Relaxed crystal structures

Mg2Sn3O8 (P63mc), relaxed in r2SCAN+rVV10:
{"group": "P6_3mc", "cell": {"a": 6.236, "c": 9.256}, "sites": [["Mg", "2b", "1/3", "2/3", 0], ["Mg", "2b", "1/3", "2/3", 0.3721], ["Sn", "6c", 0.1644, 0.8356, 0.6582], ["O", "2a", 0, 0, 0.0427], ["O", "2b", "1/3", "2/3", 0.7789], ["O", "6c", 0.1694, 0.8306, 0.2607], ["O", "6c", 0.4816, 0.5184, 0.5305]]}

SrCa3O4 (Pm-3m), relaxed in r2SCAN+rVV10:
{"group": "Pm-3m", "cell": {"a": 4.885}, "sites": [["Sr", "1a", 0, 0, 0], ["Ca", "3c", 0, 0.5, 0.5], ["O", "1b", 0.5, 0.5, 0.5], ["O", "3d", 0.5, 0, 0]]}

SrCa3O4 (R-3m), relaxed in r2SCAN+rVV10:
{"group": "R-3m", "cell": {"a": 3.442, "c": 33.812}, "sites": [["Sr", "3a", 0, 0, 0], ["Ca", "3b", 0, 0, 0.5], ["Ca", "6c", 0, 0, 0.2474], ["O", "6c", 0, 0, 0.3789], ["O", "6c", 0, 0, 0.1263]]}
